Relaxed structures from a DFT study of anatase TiO2 with 4 interstitial H and 1 Ti vacancy in 16 formula units; lowest arrangement found, stress-free

They can include metastable forms, forms that only their symmetry keeps from distorting, and reference structures, such as a clean host or a free molecule. Many lattices were held, and may come from another functional. Learned potentials proposed many of the starting structures, and made any amorphous part.

A crystal, started in the anatase structure (4 H, 32 O and 15 Ti atoms), loosely relaxed in PBEsol with the lattice free:
51
Lattice="7.551 0.014 -0.0031 0.014 7.5337 0.0069 -0.0038 0.0086 9.5772" pbc="T T T"
Ti 3.768 0.058 0.047
Ti 3.767 3.671 0.048
O 3.76 1.828 0.148
O 0.006 1.859 0.426
O 7.52 5.639 0.433
O 3.865 5.586 0.459
O 3.702 3.641 1.985
O 0.025 3.744 2.007
O 0.016 7.519 2.002
O 3.587 7.454 1.998
Ti 3.756 5.481 2.345
H 2.985 0.604 2.42
Ti 7.54 1.923 2.358
H 4.943 2.583 2.448
Ti 7.534 5.683 2.424
H 2.567 2.621 2.474
O 1.921 1.914 2.838
O 1.864 5.559 2.83
O 5.64 5.595 2.811
O 5.667 2.014 2.86
O 7.548 1.686 4.369
O 3.761 5.397 4.415
O 7.531 5.762 4.393
H 3.76 3.196 4.57
O 3.765 2.216 4.689
Ti 1.873 5.567 4.791
Ti 5.638 5.579 4.795
Ti 1.823 1.778 4.882
Ti 5.7 1.787 4.85
O 1.726 3.728 5.219
O 5.802 3.741 5.22
O 2.062 7.498 5.181
O 5.481 7.511 5.186
O 1.799 1.83 6.81
O 5.732 1.841 6.796
O 1.86 5.616 6.777
O 5.673 5.627 6.778
Ti 1.891 3.745 7.214
Ti 5.653 3.745 7.207
Ti 1.909 7.468 7.243
Ti 5.64 7.487 7.233
O 3.768 3.739 7.539
O 7.545 3.773 7.625
O 3.773 7.473 7.598
O 7.547 7.478 7.6
O 5.66 3.732 9.175
O 1.882 3.783 9.175
O 1.877 7.455 9.177
O 5.67 7.511 9.182
Ti 7.537 3.784 9.562
Ti 7.548 7.512 9.57

A crystal, started in the anatase structure (4 H, 32 O and 15 Ti atoms), loosely relaxed in PBEsol with the lattice free:
51
Lattice="7.5147 -0.0168 0.0046 -0.0169 7.5762 -0.0132 0.0058 -0.0163 9.604" pbc="T T T"
O 3.817 1.797 0.158
H 2.273 5.588 0.257
O 7.36 1.814 0.39
O 0.145 5.624 0.417
O 3.257 5.614 0.357
O 3.817 3.728 1.909
O 3.948 7.378 1.881
O 7.417 3.711 1.976
O 7.435 7.513 1.979
H 4.523 0.5 2.346
Ti 7.453 1.844 2.43
H 2.55 2.6 2.398
H 4.88 2.606 2.445
Ti 7.501 5.621 2.389
Ti 3.746 5.497 2.462
O 5.5 1.881 2.797
O 1.848 2.018 2.807
O 1.845 5.594 2.817
O 5.625 5.56 2.819
O 7.45 1.68 4.303
O 3.724 5.524 4.381
O 7.487 5.612 4.393
O 3.72 1.819 4.669
Ti 1.938 1.796 4.797
Ti 1.829 5.581 4.835
Ti 5.631 5.567 4.815
Ti 5.544 1.782 4.851
O 1.774 3.7 5.218
O 5.666 3.683 5.217
O 1.844 7.475 5.196
O 5.572 7.459 5.198
O 1.782 1.802 6.787
O 5.636 1.788 6.823
O 1.826 5.59 6.797
O 5.592 5.575 6.765
Ti 1.825 3.676 7.183
Ti 5.584 3.694 7.186
Ti 1.814 7.505 7.163
Ti 5.586 7.459 7.171
O 3.71 3.689 7.569
O 7.459 3.702 7.629
O 3.706 7.474 7.563
O 7.457 7.454 7.599
O 1.83 0.016 9.173
O 1.823 3.593 9.186
O 5.577 3.871 9.193
O 5.585 7.298 9.161
Ti 3.737 0.017 9.549
Ti 3.737 3.557 9.59
Ti 7.467 3.676 9.598
Ti 7.459 7.497 9.591

A crystal, started in the anatase structure (4 H, 32 O and 15 Ti atoms), loosely relaxed in PBEsol with the lattice free:
51
Lattice="7.521 0.0189 -0.0011 0.019 7.5756 0.009 -0.0013 0.0112 9.5925" pbc="T T T"
Ti 7.487 0.072 0.009
Ti 3.703 0.161 0.046
Ti 7.522 3.827 0.02
O 3.643 1.944 0.17
H 5.189 5.705 0.292
O 0.092 1.928 0.405
O 4.205 5.692 0.396
O 7.312 5.736 0.451
O 3.617 3.854 1.95
O 3.494 7.527 1.923
O 0.007 0.046 2.014
O 0.048 3.816 1.997
H 2.932 3.221 2.342
Ti 0.015 1.931 2.444
H 4.936 2.674 2.385
Ti 7.476 5.737 2.418
H 2.563 1.165 2.456
Ti 3.706 5.806 2.487
O 1.974 1.926 2.801
O 5.62 2.095 2.817
O 1.832 5.658 2.846
O 5.613 5.716 2.842
O 0.014 1.906 4.327
O 3.734 5.768 4.411
O 7.489 5.762 4.416
O 3.74 1.947 4.688
Ti 5.517 1.942 4.812
Ti 1.826 5.731 4.839
Ti 1.91 1.928 4.87
Ti 5.627 5.745 4.859
O 1.828 0.035 5.229
O 5.637 0.055 5.225
O 1.829 3.834 5.228
O 5.653 3.855 5.23
O 1.826 1.933 6.84
O 5.677 1.95 6.806
O 1.864 5.722 6.791
O 5.638 5.74 6.822
Ti 1.871 0.027 7.212
Ti 5.613 0.075 7.206
Ti 1.865 3.84 7.187
Ti 5.657 3.823 7.181
O 3.735 0.034 7.592
O 7.499 0.041 7.638
O 3.753 3.835 7.575
O 7.523 3.863 7.625
O 5.617 0.158 9.204
O 5.65 3.738 9.189
O 1.879 4.021 9.196
O 1.878 7.445 9.206
Ti 3.738 3.715 9.527

A crystal, started in the anatase structure (Ti15H4O32), loosely relaxed in PBEsol with the lattice free:
{"group": "Pm", "cell": {"a": 7.532, "b": 7.529, "c": 9.603, "beta": 90.07}, "sites": [["H", "2c", 0.099, 0.3444, 0.7535], ["H", "2c", 0.8434, 0.3936, 0.7494], ["O", "1a", 0.2478, 0, 0.709], ["O", "1a", 0.2505, 0, 0.2947], ["O", "1a", 0.4995, 0, 0.545], ["O", "1a", 0.5009, 0, 0.9542], ["O", "1a", 0.7473, 0, 0.2914], ["O", "1a", 0.7522, 0, 0.7077], ["O", "1a", 0.9907, 0, 0.9479], ["O", "1a", 0.9996, 0, 0.541], ["O", "1b", 0.0027, 0.5, 0.9867], ["O", "1b", 0.236, 0.5, 0.7063], ["O", "1b", 0.2527, 0.5, 0.2895], ["O", "1b", 0.4904, 0.5, 0.9586], ["O", "1b", 0.5055, 0.5, 0.5524], ["O", "1b", 0.7427, 0.5, 0.2887], ["O", "1b", 0.7666, 0.5, 0.7206], ["O", "1b", 0.9941, 0.5, 0.5113], ["O", "2c", 0.002, 0.2617, 0.7883], ["O", "2c", 0.249, 0.2406, 0.043], ["O", "2c", 0.2537, 0.2501, 0.4572], ["O", "2c", 0.4986, 0.2478, 0.2058], ["O", "2c", 0.501, 0.2518, 0.7908], ["O", "2c", 0.744, 0.2481, 0.4553], ["O", "2c", 0.7476, 0.249, 0.0422], ["O", "2c", 0.9987, 0.2464, 0.2094], ["Ti", "1a", 0.002, 0, 0.7531], ["Ti", "1a", 0.2486, 0, 0.4987], ["Ti", "1a", 0.5011, 0, 0.7499], ["Ti", "1a", 0.7498, 0, 0.5], ["Ti", "1b", 0.2319, 0.5, 0.5], ["Ti", "1b", 0.4726, 0.5, 0.7457], ["Ti", "1b", 0.7524, 0.5, 0.4867], ["Ti", "2c", 0.2507, 0.2505, 0.251], ["Ti", "2c", 0.4976, 0.2511, 0.999], ["Ti", "2c", 0.7474, 0.2464, 0.2475], ["Ti", "2c", 0.9997, 0.2601, 0.0055]]}

A crystal, started in the anatase structure (4 H, 32 O and 15 Ti atoms), loosely relaxed in PBEsol with the lattice free:
51
Lattice="7.511 -0.0136 0.0134 -0.0137 7.57 -0.0051 0.0169 -0.0063 9.5894" pbc="T T T"
Ti 0.003 3.768 0.021
Ti 3.78 3.753 0.036
Ti 3.7 7.542 0.04
Ti 0.097 7.556 0.026
O 3.83 1.871 0.431
O 7.457 1.869 0.449
O 3.747 5.643 0.423
O 0.011 5.661 0.417
O 3.783 3.76 2.012
O 7.506 3.76 1.989
O 3.795 7.546 2.004
O 7.485 7.543 2.048
Ti 0.007 1.883 2.395
Ti 3.761 1.862 2.395
Ti -0.006 5.658 2.383
Ti 3.763 5.658 2.383
O 1.894 1.92 2.786
O 5.634 1.902 2.848
O 1.891 5.603 2.792
O 5.631 5.627 2.83
O 3.75 1.739 4.419
O 7.514 1.972 4.409
O 7.504 5.55 4.395
O 3.752 5.808 4.403
Ti 1.929 1.921 4.816
Ti 5.671 1.888 4.815
Ti 1.92 5.614 4.769
Ti 5.661 5.676 4.818
O 1.499 7.54 4.946
H 0.515 7.528 5.021
O 5.829 -0.007 5.215
O 1.876 3.769 5.179
O 5.555 3.785 5.231
O 1.968 1.864 6.739
O 2.073 5.607 6.731
O 5.605 1.887 6.794
O 5.639 5.69 6.807
H 3.091 0.795 7.239
Ti 1.926 3.679 7.22
Ti 5.663 3.795 7.201
H 2.627 6.316 7.17
Ti 5.681 0.025 7.252
H 0.778 0.823 7.251
O 3.71 0.062 7.575
O 0.06 0.227 7.638
O 3.793 3.739 7.644
O 0.032 3.76 7.584
O 5.637 7.432 9.117
O 1.904 3.716 9.185
O 5.666 3.79 9.192
O 1.916 -0.007 9.466

A crystal, started in the anatase structure (4 H, 32 O and 15 Ti atoms), loosely relaxed in PBEsol with the lattice free:
51
Lattice="7.517 0.0091 -0.0034 0.0091 7.5371 -0.0015 -0.0042 -0.0018 9.6024" pbc="T T T"
Ti 0.037 3.759 0.001
Ti 0.139 7.52 0.065
Ti 3.743 7.526 0.122
O 3.803 1.889 0.42
O 7.513 1.881 0.405
O 3.843 5.639 0.418
O 7.481 5.646 0.415
O 0.018 3.754 1.979
O 3.798 3.764 1.993
O 3.83 7.532 2.019
O 7.518 7.533 2.013
Ti 0.016 1.884 2.398
Ti 3.786 1.91 2.411
Ti 0.028 5.626 2.41
Ti 3.774 5.62 2.425
O 1.905 1.905 2.786
O 5.663 1.893 2.818
O 1.906 5.617 2.784
O 5.665 5.628 2.83
O 0.018 1.924 4.387
O 3.793 1.901 4.389
O 0.025 5.593 4.395
O 3.787 5.629 4.392
Ti 1.905 1.811 4.763
Ti 5.669 1.872 4.798
Ti 5.666 5.645 4.792
Ti 1.899 5.73 4.821
O 1.879 0.009 4.93
O 5.661 3.758 5.242
O 5.699 7.526 5.195
O 1.927 3.753 5.275
O 1.948 1.811 6.842
O 5.648 1.848 6.809
O 1.909 5.728 6.797
O 5.629 5.661 6.811
H 3.036 0.826 7.207
H 1.191 1.25 7.178
Ti 5.658 3.745 7.206
Ti 1.902 3.89 7.151
H 0.796 6.731 7.24
H 3.02 6.733 7.2
Ti 5.764 7.506 7.215
O 3.627 7.53 7.479
O 0.031 3.753 7.597
O 3.773 3.766 7.608
O 0.136 7.449 7.582
O 5.617 0.025 9.074
O 5.661 3.746 9.17
O 1.9 3.79 9.208
O 1.921 7.509 9.491
Ti 3.773 3.762 9.595

A crystal, started in the anatase structure (Ti15H4O32), relaxed in PBEsol with the lattice free:
{"group": "P-4", "cell": {"a": 7.529, "c": 9.601}, "sites": [["H", "4h", 0.1006, 0.8408, 0.4962], ["O", "2e", 0, 0, 0.2631], ["O", "2f", 0.5, 0.5, 0.2954], ["O", "2g", 0, 0.5, 0.3009], ["O", "2g", 0, 0.5, 0.7086], ["O", "4h", 0, 0.254, 0.0401], ["O", "4h", 0.0016, 0.761, 0.4611], ["O", "4h", 0.248, 0.4994, 0.5411], ["O", "4h", 0.2507, 0.255, 0.2072], ["O", "4h", 0.2509, 0.7452, 0.2066], ["O", "4h", 0.2518, 0.5002, 0.9563], ["Ti", "1d", 0.5, 0.5, 0.5], ["Ti", "2g", 0, 0.5, 0.4963], ["Ti", "4h", 0.0006, 0.2399, 0.2447], ["Ti", "4h", 0.2493, 0.4995, 0.7503], ["Ti", "4h", 0.2511, 0.2513, 0.9999]]}

A crystal, started in the anatase structure (Ti15H4O32), relaxed in r2SCAN+rVV10 with the lattice free:
{"group": "P-4", "cell": {"a": 7.547, "c": 9.562}, "sites": [["H", "4h", 0.0982, 0.8368, 0.4971], ["O", "2e", 0, 0, 0.2634], ["O", "2f", 0.5, 0.5, 0.2947], ["O", "2g", 0, 0.5, 0.2997], ["O", "2g", 0, 0.5, 0.7091], ["O", "4h", 0, 0.7461, 0.0395], ["O", "4h", 0.0021, 0.7593, 0.4613], ["O", "4h", 0.248, 0.499, 0.5404], ["O", "4h", 0.2506, 0.2544, 0.208], ["O", "4h", 0.2509, 0.7458, 0.2072], ["O", "4h", 0.2519, 0.5002, 0.957], ["Ti", "1d", 0.5, 0.5, 0.5], ["Ti", "2g", 0, 0.5, 0.4959], ["Ti", "4h", 0.0003, 0.2393, 0.2446], ["Ti", "4h", 0.2491, 0.4996, 0.7501], ["Ti", "4h", 0.2512, 0.2515, 0]]}

A crystal, started in the anatase structure (Ti15H4O32), relaxed in LDA with the lattice free:
{"group": "P-4", "cell": {"a": 7.469, "c": 9.503}, "sites": [["H", "4h", 0.1031, 0.8443, 0.497], ["O", "2e", 0, 0, 0.2648], ["O", "2f", 0.5, 0.5, 0.2947], ["O", "2g", 0, 0.5, 0.3007], ["O", "2g", 0, 0.5, 0.7089], ["O", "4h", 0.0001, 0.2536, 0.04], ["O", "4h", 0.0024, 0.7618, 0.4626], ["O", "4h", 0.2482, 0.4988, 0.5407], ["O", "4h", 0.2506, 0.2552, 0.2079], ["O", "4h", 0.2506, 0.745, 0.2072], ["O", "4h", 0.2515, 0.5001, 0.9568], ["Ti", "1d", 0.5, 0.5, 0.5], ["Ti", "2g", 0, 0.5, 0.4973], ["Ti", "4h", 0.0005, 0.2404, 0.2459], ["Ti", "4h", 0.2496, 0.4995, 0.7506], ["Ti", "4h", 0.2508, 0.2508, 0.9999]]}
